Relaxed crystal structures

RbSrAs (P4/nmm), relaxed in r2SCAN:
{"group": "P4/nmm", "origin": 2, "cell": {"a": 5.453, "c": 8.007}, "sites": [["Rb", "2c", 0.25, 0.25, 0.3818], ["Sr", "2a", 0.75, 0.25, 0], ["As", "2c", 0.25, 0.25, 0.8104]]}
